Relaxed structures from a DFT study of B in place of Al at the 180° domain wall on (21-30) in wurtzite AlN

They can include metastable forms and reference structures, such as a clean host or a free molecule. Learned potentials proposed many of the starting structures, and made any amorphous part.

The defect with the wall at one place (Al107BN108), relaxed in r2SCAN+rVV10:
216
Lattice="9.6921 0 0 0 8.5401 0 0 3.0522 28.6031" pbc="T T T"
N 2.537 0.247 0.382
N 7.383 0.247 0.382
Al 4.47 0.26 0.389
Al 9.316 0.26 0.39
N 0.113 2.071 0.739
Al 2.046 2.056 0.741
N 4.96 2.071 0.738
Al 6.893 2.056 0.74
N 2.534 5.743 1.445
N 7.381 5.744 1.445
Al 4.47 5.748 1.454
Al 9.316 5.748 1.455
N 0.125 7.572 1.787
Al 2.027 7.565 1.777
N 4.972 7.572 1.786
Al 6.873 7.565 1.777
N 2.546 2.691 2.49
Al 4.45 2.691 2.486
N 7.393 2.69 2.49
Al 9.296 2.69 2.487
N 0.123 4.518 2.848
Al 2.027 4.521 2.839
N 4.97 4.518 2.845
Al 6.874 4.521 2.838
N 2.543 8.18 3.546
N 7.39 8.179 3.546
Al 4.449 8.182 3.55
Al 9.295 8.182 3.552
N 0.12 1.473 3.904
Al 2.027 1.469 3.903
N 4.967 1.472 3.901
Al 6.873 1.469 3.902
N 2.542 5.127 4.609
Al 4.449 5.128 4.61
N 7.389 5.127 4.607
Al 9.296 5.128 4.615
N 0.12 6.96 4.961
Al 2.027 6.96 4.958
N 4.966 6.959 4.958
Al 6.874 6.959 4.957
N 2.542 2.079 5.667
Al 4.449 2.079 5.665
N 7.388 2.079 5.665
Al 9.295 2.08 5.67
N 0.118 3.91 6.031
Al 2.025 3.909 6.023
N 4.965 3.91 6.021
Al 6.873 3.909 6.02
N 2.541 7.569 6.722
Al 4.448 7.568 6.722
N 7.388 7.568 6.721
Al 9.294 7.569 6.726
N 0.118 0.861 7.083
Al 2.024 0.859 7.078
N 4.964 0.858 7.074
Al 6.871 0.858 7.076
N 2.537 4.517 7.79
Al 4.446 4.518 7.785
N 7.389 4.517 7.786
Al 9.296 4.518 7.803
N 4.964 6.349 8.132
Al 6.87 6.349 8.131
N 0.117 6.355 8.142
Al 2.022 6.352 8.133
N 2.54 1.466 8.841
Al 4.447 1.468 8.836
N 7.384 1.464 8.838
Al 9.29 1.471 8.85
N 0.113 3.293 9.229
Al 2.017 3.292 9.2
N 4.961 3.297 9.193
Al 6.87 3.293 9.191
N 2.542 6.966 9.895
Al 4.447 6.957 9.898
N 7.389 6.96 9.894
Al 9.292 6.965 9.91
N 4.964 8.786 10.246
N 0.116 8.806 10.273
Al 2.017 8.795 10.258
Al 6.871 8.787 10.255
N 2.53 3.899 10.968
Al 4.433 3.905 10.959
N 7.391 3.897 10.953
Al 9.289 3.91 11.02
N 0.107 5.729 11.282
Al 2.041 5.728 11.273
N 4.953 5.726 11.283
Al 6.888 5.718 11.274
N 2.515 9.421 12.008
Al 4.452 9.424 11.986
N 7.383 9.403 11.998
Al 9.315 9.44 12.043
N 4.941 2.683 12.339
Al 6.886 2.67 12.342
Al 1.988 2.688 12.38
N 0.083 2.736 12.521
Al 0.215 6.296 13.111
N 2.139 6.343 13.104
Al 5.056 6.339 13.116
N 7.004 6.316 13.114
Al 2.635 8.146 13.459
Al 7.48 8.133 13.457
N 9.409 8.119 13.46
N 4.571 8.157 13.45
N 6.94 3.3 14.148
B 0.361 3.315 14.206
N 1.966 3.322 14.211
Al 5.056 3.306 14.166
N 9.478 4.909 14.459
Al 7.557 5.049 14.464
Al 2.608 5.123 14.499
N 4.51 5.108 14.492
Al 0.242 8.822 15.149
N 2.134 8.792 15.195
Al 5.083 8.807 15.185
N 6.998 8.818 15.19
N 9.484 2.221 15.379
N 4.513 2.084 15.531
Al 7.558 2.12 15.477
Al 2.609 2.084 15.55
Al 0.238 5.705 16.232
Al 5.09 5.737 16.232
N 7.007 5.732 16.215
N 2.135 5.746 16.259
Al 2.658 7.57 16.598
N 4.571 7.569 16.588
Al 7.509 7.571 16.58
N 9.414 7.575 16.561
Al 0.241 2.726 17.256
N 2.138 2.699 17.311
Al 5.088 2.688 17.282
N 7.005 2.688 17.264
N 4.576 4.52 17.647
Al 7.504 4.522 17.642
Al 2.667 4.524 17.656
N 9.408 4.53 17.655
Al 0.238 8.18 18.335
N 6.993 8.177 18.346
N 2.144 8.184 18.355
Al 5.086 8.18 18.35
Al 2.66 10.015 18.706
N 4.571 10.013 18.698
Al 7.508 10.012 18.684
N 9.414 10.019 18.664
Al 0.239 5.135 19.411
N 2.146 5.133 19.415
Al 5.085 5.132 19.411
N 6.99 5.131 19.407
Al 2.66 6.964 19.765
N 4.567 6.963 19.762
Al 7.507 6.963 19.759
N 9.414 6.967 19.756
Al 0.234 10.623 20.45
N 2.141 10.621 20.466
Al 5.086 10.621 20.462
N 6.994 10.62 20.455
Al 2.66 3.911 20.822
N 4.567 3.91 20.82
Al 7.506 3.911 20.816
N 9.413 3.912 20.817
Al 0.236 7.574 21.522
N 2.143 7.572 21.526
Al 5.083 7.572 21.525
N 6.989 7.571 21.523
Al 2.658 9.403 21.877
N 4.567 9.404 21.876
Al 7.506 9.402 21.872
N 9.412 9.405 21.868
Al 0.235 4.52 22.582
N 2.142 4.521 22.584
Al 5.082 4.52 22.584
N 6.989 4.52 22.58
Al 2.658 6.351 22.937
N 4.565 6.352 22.936
Al 7.504 6.351 22.935
N 9.411 6.353 22.934
Al 0.233 10.012 23.639
N 2.141 10.011 23.641
Al 5.08 10.011 23.642
N 6.988 10.011 23.638
Al 2.658 3.302 23.994
N 4.564 3.303 23.996
Al 7.504 3.302 23.992
N 9.41 3.303 23.994
Al 0.234 6.962 24.698
N 2.14 6.959 24.7
Al 5.08 6.962 24.7
N 6.987 6.958 24.699
Al 2.658 8.789 25.05
Al 7.504 8.789 25.048
N 4.564 8.792 25.054
N 9.41 8.792 25.052
Al 0.233 3.909 25.763
N 2.137 3.912 25.758
Al 5.08 3.909 25.764
N 6.984 3.912 25.756
Al 2.657 5.74 26.116
N 4.561 5.74 26.112
Al 7.503 5.74 26.115
N 9.407 5.74 26.111
Al 0.234 9.406 26.823
N 2.135 9.398 26.815
Al 5.08 9.406 26.824
N 6.982 9.398 26.814
Al 2.637 11.222 27.148
Al 7.484 11.222 27.148
N 4.573 11.227 27.157
N 9.419 11.227 27.157
Al 0.214 6.374 27.862
N 2.147 6.36 27.864
Al 5.061 6.374 27.861
N 6.994 6.36 27.863
Al 2.637 8.171 28.212
N 4.569 8.184 28.219
Al 7.483 8.171 28.212
N 9.416 8.184 28.22

The defect with the wall at one place (Al107BN108), relaxed in r2SCAN+rVV10:
216
Lattice="9.6921 0 0 0 8.5401 0 0 3.0522 28.6031" pbc="T T T"
N 2.537 0.247 0.382
N 7.383 0.246 0.382
Al 4.47 0.26 0.389
Al 9.316 0.26 0.389
N 0.114 2.071 0.738
Al 2.047 2.056 0.74
N 4.96 2.071 0.738
Al 6.893 2.056 0.74
N 2.535 5.743 1.445
N 7.381 5.743 1.444
Al 4.47 5.748 1.454
Al 9.316 5.748 1.454
N 0.126 7.572 1.786
Al 2.028 7.565 1.777
N 4.972 7.572 1.786
Al 6.874 7.565 1.777
N 2.547 2.69 2.49
Al 4.451 2.69 2.486
N 7.393 2.69 2.489
Al 9.297 2.69 2.487
N 0.124 4.518 2.847
Al 2.028 4.521 2.839
N 4.97 4.518 2.844
Al 6.875 4.521 2.838
N 2.545 8.179 3.546
N 7.391 8.179 3.546
Al 4.45 8.182 3.551
Al 9.296 8.182 3.552
N 0.121 1.472 3.904
Al 2.028 1.469 3.903
N 4.968 1.472 3.901
Al 6.875 1.469 3.902
N 2.543 5.127 4.608
Al 4.45 5.128 4.609
N 7.391 5.127 4.607
Al 9.297 5.128 4.614
N 0.121 6.96 4.961
Al 2.028 6.959 4.958
N 4.967 6.959 4.958
Al 6.875 6.959 4.958
N 2.543 2.079 5.666
Al 4.451 2.079 5.665
N 7.39 2.078 5.665
Al 9.297 2.079 5.67
N 0.12 3.91 6.029
Al 2.026 3.909 6.022
N 4.967 3.909 6.02
Al 6.875 3.909 6.02
N 2.543 7.568 6.722
Al 4.451 7.568 6.723
N 7.389 7.567 6.723
Al 9.296 7.57 6.726
N 0.119 0.86 7.083
Al 2.026 0.859 7.078
N 4.966 0.858 7.075
Al 6.873 0.858 7.076
N 2.539 4.517 7.788
Al 4.448 4.516 7.784
N 7.391 4.516 7.785
Al 9.297 4.517 7.8
N 4.967 6.347 8.133
Al 6.874 6.346 8.136
N 0.119 6.354 8.139
Al 2.026 6.351 8.134
N 2.543 1.468 8.84
Al 4.45 1.467 8.84
N 7.386 1.466 8.84
Al 9.293 1.47 8.851
N 0.116 3.294 9.225
Al 2.021 3.295 9.2
N 4.964 3.299 9.193
Al 6.872 3.297 9.194
N 2.545 6.961 9.894
Al 4.453 6.958 9.895
N 7.388 6.954 9.901
Al 9.293 6.967 9.902
N 4.964 8.786 10.249
Al 6.872 8.784 10.248
N 0.117 8.806 10.273
Al 2.021 8.793 10.25
N 2.533 3.901 10.968
Al 4.439 3.896 10.96
N 7.391 3.902 10.956
Al 9.294 3.901 11.013
N 0.129 5.73 11.285
Al 2.024 5.733 11.291
N 4.969 5.73 11.306
Al 6.877 5.726 11.316
N 2.535 9.411 12.015
Al 4.441 9.401 12.013
N 7.394 9.39 12.008
Al 9.291 9.423 12.063
N 4.942 2.673 12.338
Al 6.889 2.671 12.339
Al 1.986 2.689 12.373
N 0.08 2.73 12.511
Al 9.361 6.31 13.036
N 2.512 6.359 13.038
Al 4.443 6.358 13.045
N 7.429 6.327 13.065
N 0.112 8.143 13.398
Al 6.91 8.143 13.39
Al 2.039 8.166 13.386
N 4.969 8.159 13.393
N 6.938 3.294 14.147
B 0.36 3.326 14.209
N 1.961 3.314 14.207
Al 5.054 3.309 14.161
N 9.496 4.892 14.465
Al 7.547 5.028 14.492
Al 2.573 5.106 14.515
N 4.506 5.093 14.505
Al 0.215 8.838 15.182
N 2.142 8.8 15.21
Al 5.066 8.814 15.212
N 7.016 8.823 15.203
N 9.478 2.224 15.387
Al 2.611 2.079 15.549
N 4.513 2.087 15.532
Al 7.556 2.115 15.479
Al 0.236 5.704 16.226
Al 5.085 5.734 16.221
N 7.002 5.731 16.215
N 2.127 5.75 16.26
Al 2.656 7.574 16.59
N 4.567 7.566 16.588
Al 7.507 7.572 16.573
N 9.408 7.57 16.561
Al 0.239 2.73 17.259
N 2.136 2.703 17.31
Al 5.085 2.693 17.284
N 7.002 2.69 17.266
N 4.573 4.524 17.647
Al 7.5 4.521 17.646
Al 2.665 4.526 17.657
N 9.404 4.533 17.656
Al 0.236 8.179 18.337
N 6.99 8.176 18.344
N 2.142 8.183 18.353
Al 5.084 8.178 18.351
Al 2.657 10.015 18.704
N 4.568 10.013 18.697
Al 7.505 10.011 18.683
N 9.412 10.018 18.663
Al 0.236 5.136 19.411
N 2.144 5.134 19.415
Al 5.082 5.133 19.411
N 6.987 5.132 19.408
Al 2.658 6.965 19.764
N 4.565 6.963 19.763
Al 7.505 6.963 19.759
N 9.411 6.967 19.757
Al 0.232 10.623 20.449
N 2.139 10.621 20.465
Al 5.084 10.621 20.462
N 6.992 10.62 20.454
Al 2.658 3.911 20.821
N 4.565 3.911 20.82
Al 7.504 3.911 20.816
N 9.411 3.912 20.816
Al 0.234 7.574 21.522
N 2.141 7.572 21.526
Al 5.081 7.572 21.525
N 6.988 7.571 21.523
Al 2.656 9.403 21.877
N 4.565 9.404 21.876
Al 7.503 9.402 21.872
N 9.41 9.405 21.868
Al 0.233 4.52 22.582
N 2.14 4.521 22.583
Al 5.08 4.52 22.584
N 6.987 4.52 22.58
Al 2.656 6.351 22.937
N 4.564 6.352 22.936
Al 7.503 6.351 22.935
N 9.409 6.352 22.934
Al 0.232 10.012 23.639
N 2.14 10.011 23.641
Al 5.079 10.011 23.642
N 6.987 10.011 23.638
Al 2.657 3.302 23.993
N 4.563 3.303 23.995
Al 7.503 3.302 23.991
N 9.409 3.303 23.994
Al 0.233 6.962 24.698
N 2.139 6.959 24.7
Al 5.079 6.961 24.699
N 6.986 6.958 24.699
Al 2.656 8.789 25.05
Al 7.503 8.789 25.048
N 4.563 8.791 25.054
N 9.409 8.792 25.052
Al 0.232 3.909 25.763
N 2.137 3.912 25.757
Al 5.079 3.909 25.764
N 6.983 3.912 25.756
Al 2.656 5.74 26.116
N 4.56 5.74 26.112
Al 7.503 5.74 26.115
N 9.406 5.74 26.111
Al 0.233 9.406 26.823
N 2.135 9.398 26.815
Al 5.079 9.406 26.824
N 6.981 9.398 26.814
Al 2.637 11.222 27.148
Al 7.483 11.222 27.148
N 4.572 11.227 27.157
N 9.418 11.227 27.157
Al 0.214 6.374 27.861
N 2.147 6.36 27.864
Al 5.06 6.374 27.861
N 6.993 6.36 27.863
Al 2.637 8.171 28.212
N 4.569 8.184 28.219
Al 7.483 8.171 28.212
N 9.416 8.184 28.219

The defect with the wall at one place (Al107BN108), relaxed in r2SCAN+rVV10:
216
Lattice="9.6921 0 0 0 8.5401 0 0 3.0522 28.6031" pbc="T T T"
N 2.541 0.251 0.384
Al 4.473 0.263 0.389
N 7.387 0.251 0.384
Al 9.319 0.263 0.39
N 0.117 2.073 0.742
Al 2.05 2.059 0.741
N 4.963 2.073 0.741
Al 6.896 2.059 0.74
N 2.538 5.751 1.446
N 7.384 5.751 1.445
Al 4.473 5.755 1.452
Al 9.319 5.755 1.453
N 0.129 7.578 1.788
Al 2.03 7.571 1.775
N 4.975 7.577 1.787
Al 6.876 7.572 1.775
N 2.55 2.701 2.489
Al 4.453 2.7 2.483
N 7.396 2.701 2.488
Al 9.299 2.7 2.483
N 0.127 4.527 2.845
Al 2.031 4.53 2.835
N 4.973 4.527 2.845
Al 6.876 4.531 2.834
N 2.547 8.193 3.543
Al 4.452 8.195 3.546
N 7.393 8.193 3.542
Al 9.298 8.195 3.546
N 0.123 1.485 3.902
Al 2.03 1.482 3.898
N 4.97 1.484 3.901
Al 6.876 1.482 3.897
N 2.546 5.144 4.603
Al 4.451 5.144 4.603
N 7.392 5.144 4.601
Al 9.298 5.145 4.603
Al 6.875 6.976 4.949
N 0.123 6.976 4.955
Al 2.03 6.976 4.951
N 4.968 6.974 4.955
N 2.544 2.098 5.661
Al 4.451 2.097 5.659
N 7.391 2.099 5.659
Al 9.297 2.099 5.66
N 0.122 3.93 6.018
Al 2.029 3.929 6.013
N 4.967 3.928 6.016
Al 6.874 3.929 6.008
N 2.544 7.591 6.715
Al 4.45 7.59 6.714
N 7.39 7.592 6.712
Al 9.296 7.594 6.712
N 0.12 0.883 7.077
Al 2.027 0.88 7.069
N 4.966 0.879 7.071
Al 6.873 0.88 7.066
N 2.54 4.544 7.779
Al 4.447 4.543 7.775
N 7.391 4.545 7.77
Al 9.298 4.549 7.774
N 0.12 6.384 8.126
Al 2.027 6.378 8.125
N 4.965 6.373 8.127
Al 6.871 6.376 8.12
N 2.542 1.492 8.831
Al 4.448 1.489 8.831
N 7.386 1.496 8.828
Al 9.292 1.501 8.837
N 0.124 3.327 9.193
Al 2.032 3.319 9.188
N 4.959 3.32 9.186
Al 6.865 3.325 9.17
N 2.541 6.994 9.889
Al 4.447 6.987 9.889
N 7.387 6.994 9.88
Al 9.295 7.013 9.881
Al 2.021 8.827 10.247
N 4.962 8.818 10.249
Al 6.87 8.819 10.238
N 0.116 8.853 10.272
N 7.39 3.942 10.918
Al 9.286 3.979 10.92
N 2.533 3.914 10.96
Al 4.449 3.92 10.955
N 0.128 5.783 11.257
Al 2.034 5.757 11.283
N 4.958 5.753 11.289
Al 6.858 5.766 11.276
N 2.516 9.447 12.014
Al 4.44 9.424 12.018
N 7.403 9.425 11.999
Al 9.291 9.438 12.069
Al 6.91 2.708 12.326
Al 1.985 2.737 12.41
N 5.014 2.703 12.367
N 0.046 2.859 12.498
N 7.402 6.376 13.027
Al 9.292 6.371 13.005
N 2.542 6.327 13.056
Al 4.453 6.343 13.07
N 0.127 8.161 13.398
Al 2.061 8.162 13.392
N 4.947 8.174 13.382
Al 6.883 8.188 13.382
B 9.124 3.627 13.722
N 7.648 3.378 14.005
N 2.574 3.299 14.097
Al 4.456 3.312 14.109
N 0.04 4.934 14.287
Al 1.994 5.048 14.402
N 5.03 5.101 14.431
Al 6.955 5.14 14.431
N 2.183 8.742 15.208
Al 5.062 8.805 15.227
N 6.999 8.804 15.197
Al 0.252 8.755 15.26
Al 2.586 2.038 15.571
N 4.552 2.058 15.562
Al 7.677 2.052 15.552
N 9.495 1.924 15.706
N 2.09 5.686 16.215
Al 0.161 5.649 16.272
Al 5.105 5.722 16.271
N 7.039 5.727 16.262
Al 2.658 7.51 16.583
N 4.567 7.53 16.599
N 9.414 7.479 16.599
Al 7.521 7.563 16.589
Al 0.261 2.623 17.341
N 2.164 2.666 17.34
Al 5.095 2.666 17.288
N 6.998 2.675 17.281
Al 2.656 4.489 17.642
N 4.567 4.506 17.648
Al 7.514 4.484 17.664
N 9.41 4.46 17.681
Al 0.242 8.141 18.366
N 2.15 8.143 18.353
Al 5.09 8.156 18.364
N 6.997 8.158 18.356
Al 2.674 9.978 18.722
N 4.581 9.985 18.715
Al 7.516 9.989 18.71
N 9.419 9.962 18.764
Al 0.244 5.099 19.427
N 2.15 5.106 19.413
Al 5.083 5.109 19.419
N 6.989 5.106 19.421
Al 2.663 6.935 19.77
N 4.571 6.939 19.774
Al 7.51 6.937 19.769
N 9.416 6.927 19.779
Al 0.244 10.589 20.495
N 2.153 10.594 20.486
Al 5.088 10.599 20.476
N 6.992 10.601 20.477
Al 2.664 3.887 20.827
N 4.569 3.89 20.83
Al 7.51 3.889 20.831
N 9.418 3.885 20.839
Al 0.239 7.55 21.538
N 2.147 7.551 21.535
Al 5.087 7.552 21.535
N 6.993 7.552 21.534
Al 2.665 9.38 21.892
N 4.572 9.382 21.892
Al 7.509 9.383 21.888
N 9.415 9.377 21.905
Al 0.24 4.503 22.596
N 2.147 4.504 22.591
Al 5.085 4.504 22.591
N 6.991 4.505 22.593
Al 2.662 6.334 22.945
N 4.569 6.335 22.947
Al 7.508 6.335 22.945
N 9.414 6.333 22.951
Al 0.238 9.995 23.658
N 2.146 9.997 23.655
Al 5.084 9.997 23.652
N 6.991 9.998 23.652
Al 2.662 3.288 24
N 4.568 3.289 24.006
Al 7.508 3.288 24.001
N 9.414 3.288 24.009
N 2.144 6.948 24.708
N 6.99 6.949 24.708
Al 0.238 6.95 24.707
Al 5.084 6.951 24.706
Al 2.662 8.777 25.059
N 4.567 8.78 25.065
Al 7.508 8.778 25.058
N 9.413 8.778 25.069
Al 0.237 3.902 25.77
N 2.141 3.906 25.764
Al 5.083 3.902 25.769
N 6.987 3.906 25.764
Al 2.661 5.732 26.121
N 4.564 5.732 26.12
Al 7.507 5.733 26.121
N 9.41 5.731 26.121
Al 0.238 9.401 26.831
N 2.139 9.395 26.822
Al 5.084 9.401 26.829
N 6.985 9.395 26.821
Al 2.641 11.218 27.152
N 4.576 11.222 27.163
Al 7.487 11.218 27.151
N 9.422 11.222 27.165
Al 0.218 6.373 27.864
N 2.151 6.359 27.868
Al 5.064 6.373 27.863
N 6.997 6.36 27.867
Al 2.641 8.169 28.215
N 4.573 8.182 28.225
Al 7.487 8.17 28.214
N 9.419 8.181 28.226

The defect with the wall at one place (Al107BN108), relaxed in r2SCAN+rVV10:
216
Lattice="9.6921 0 0 0 8.5401 0 0 3.0522 28.6031" pbc="T T T"
N 2.54 0.247 0.383
N 7.386 0.247 0.384
Al 4.473 0.26 0.39
Al 9.319 0.26 0.391
N 0.117 2.071 0.74
Al 2.05 2.057 0.742
N 4.963 2.07 0.739
Al 6.896 2.057 0.742
N 2.538 5.744 1.447
N 7.385 5.744 1.447
Al 4.474 5.748 1.455
Al 9.32 5.748 1.456
N 0.13 7.572 1.788
Al 2.032 7.565 1.779
N 4.976 7.572 1.787
Al 6.878 7.565 1.779
N 2.552 2.691 2.491
Al 4.455 2.69 2.487
N 7.398 2.691 2.491
Al 9.301 2.691 2.489
N 0.129 4.518 2.848
Al 2.034 4.521 2.841
N 4.975 4.518 2.846
Al 6.88 4.521 2.84
N 2.55 8.18 3.548
N 7.397 8.18 3.547
Al 4.456 8.182 3.552
Al 9.302 8.182 3.554
N 0.128 1.473 3.905
Al 2.034 1.47 3.904
N 4.974 1.472 3.903
Al 6.881 1.47 3.904
N 2.551 5.127 4.61
Al 4.457 5.128 4.612
N 7.398 5.127 4.609
Al 9.304 5.128 4.615
N 0.129 6.96 4.962
Al 2.036 6.96 4.96
N 4.974 6.96 4.96
Al 6.882 6.96 4.959
N 2.552 2.079 5.667
Al 4.459 2.079 5.667
N 7.398 2.079 5.667
Al 9.305 2.08 5.671
N 0.129 3.91 6.031
Al 2.035 3.909 6.024
N 4.975 3.91 6.023
Al 6.883 3.91 6.022
N 2.552 7.568 6.724
Al 4.459 7.569 6.724
N 7.399 7.569 6.723
Al 9.305 7.57 6.727
N 0.129 0.861 7.084
Al 2.036 0.859 7.079
N 4.976 0.859 7.077
Al 6.883 0.859 7.078
N 2.55 4.517 7.791
Al 4.458 4.518 7.788
N 7.401 4.518 7.786
Al 9.308 4.519 7.801
N 4.976 6.349 8.135
Al 6.883 6.349 8.134
N 0.13 6.354 8.141
Al 2.036 6.351 8.137
N 2.554 1.467 8.841
Al 4.461 1.468 8.84
N 7.399 1.469 8.841
Al 9.305 1.472 8.851
N 0.131 3.296 9.226
Al 2.037 3.294 9.206
N 4.976 3.298 9.198
Al 6.885 3.299 9.196
N 2.553 6.961 9.9
Al 4.459 6.959 9.898
N 7.401 6.96 9.895
Al 9.308 6.966 9.905
N 0.131 8.806 10.272
Al 2.037 8.795 10.256
N 4.976 8.79 10.252
Al 6.885 8.789 10.251
N 2.547 3.891 10.974
Al 4.466 3.895 10.968
N 7.407 3.912 10.953
Al 9.306 3.912 11.005
N 0.14 5.737 11.297
Al 2.043 5.731 11.302
N 4.972 5.734 11.302
Al 6.878 5.737 11.297
N 2.544 9.411 12.017
Al 4.463 9.408 12.012
N 7.409 9.388 12.011
Al 9.306 9.404 12.053
Al 1.992 2.695 12.404
N 5.031 2.685 12.371
Al 6.945 2.684 12.364
N 0.07 2.739 12.541
N 7.412 6.348 13.05
N 2.549 6.325 13.075
Al 4.465 6.326 13.075
Al 9.305 6.287 13.056
N 0.141 8.129 13.412
Al 2.039 8.162 13.416
N 4.971 8.165 13.409
Al 6.877 8.167 13.41
N 2.608 3.295 14.105
Al 4.481 3.3 14.115
N 7.606 3.296 14.108
B 9.204 3.298 14.119
N 0.05 4.907 14.406
Al 1.999 5.055 14.419
N 5.038 5.096 14.435
Al 6.982 5.104 14.44
N 2.527 8.828 15.149
Al 4.475 8.829 15.146
N 7.4 8.801 15.14
Al 9.32 8.847 15.104
N 0.051 2.217 15.339
Al 1.998 2.103 15.443
N 5.034 2.084 15.48
Al 6.975 2.08 15.488
Al 0.175 5.711 16.243
N 2.106 5.73 16.227
Al 5.091 5.747 16.252
N 7.025 5.747 16.27
Al 2.619 7.539 16.597
N 4.56 7.548 16.6
Al 7.504 7.559 16.612
N 9.433 7.568 16.583
Al 0.171 2.729 17.276
N 2.107 2.692 17.282
Al 5.088 2.701 17.309
N 7.021 2.706 17.325
Al 2.643 4.511 17.622
N 4.553 4.519 17.64
Al 7.504 4.526 17.667
N 9.395 4.533 17.669
Al 0.237 8.179 18.341
Al 5.072 8.181 18.343
N 2.136 8.178 18.35
N 6.979 8.186 18.354
Al 2.642 10.017 18.678
N 4.553 10.015 18.692
Al 7.505 10.011 18.707
N 9.405 10.011 18.68
Al 0.236 5.138 19.418
N 2.141 5.13 19.401
Al 5.068 5.134 19.412
N 6.974 5.136 19.42
Al 2.654 6.962 19.761
N 4.559 6.965 19.763
Al 7.496 6.964 19.767
N 9.404 6.967 19.762
Al 0.231 10.623 20.456
N 2.136 10.62 20.456
Al 5.072 10.62 20.464
N 6.981 10.62 20.468
Al 2.651 3.91 20.814
N 4.558 3.91 20.82
Al 7.496 3.912 20.823
N 9.405 3.912 20.819
Al 0.23 7.573 21.525
N 2.136 7.57 21.524
Al 5.075 7.573 21.526
N 6.982 7.573 21.529
Al 2.651 9.403 21.872
N 4.558 9.403 21.877
Al 7.499 9.403 21.88
N 9.406 9.405 21.873
Al 0.23 4.52 22.584
N 2.137 4.52 22.58
Al 5.075 4.52 22.585
N 6.982 4.521 22.586
Al 2.652 6.351 22.936
N 4.559 6.352 22.937
Al 7.499 6.351 22.939
N 9.406 6.352 22.937
Al 0.23 10.012 23.642
N 2.137 10.011 23.64
Al 5.075 10.011 23.643
N 6.983 10.011 23.644
Al 2.654 3.302 23.992
N 4.56 3.303 23.997
Al 7.5 3.302 23.995
N 9.406 3.303 23.997
Al 0.231 6.962 24.7
N 2.137 6.958 24.7
Al 5.077 6.961 24.701
N 6.983 6.959 24.702
Al 2.655 8.789 25.05
N 4.561 8.791 25.055
Al 7.501 8.789 25.052
N 9.407 8.792 25.055
Al 0.232 3.909 25.765
N 2.136 3.912 25.758
Al 5.077 3.909 25.765
N 6.982 3.913 25.759
Al 2.656 5.74 26.117
N 4.559 5.74 26.113
Al 7.502 5.74 26.118
N 9.405 5.74 26.113
Al 0.234 9.406 26.825
N 2.135 9.399 26.816
Al 5.079 9.406 26.825
N 6.981 9.399 26.817
Al 2.637 11.222 27.149
N 4.572 11.227 27.158
Al 7.484 11.222 27.15
N 9.419 11.227 27.158
Al 0.215 6.374 27.863
N 2.148 6.36 27.865
Al 5.061 6.374 27.863
N 6.995 6.36 27.865
Al 2.638 8.171 28.213
N 4.571 8.184 28.22
Al 7.485 8.171 28.214
N 9.418 8.184 28.221
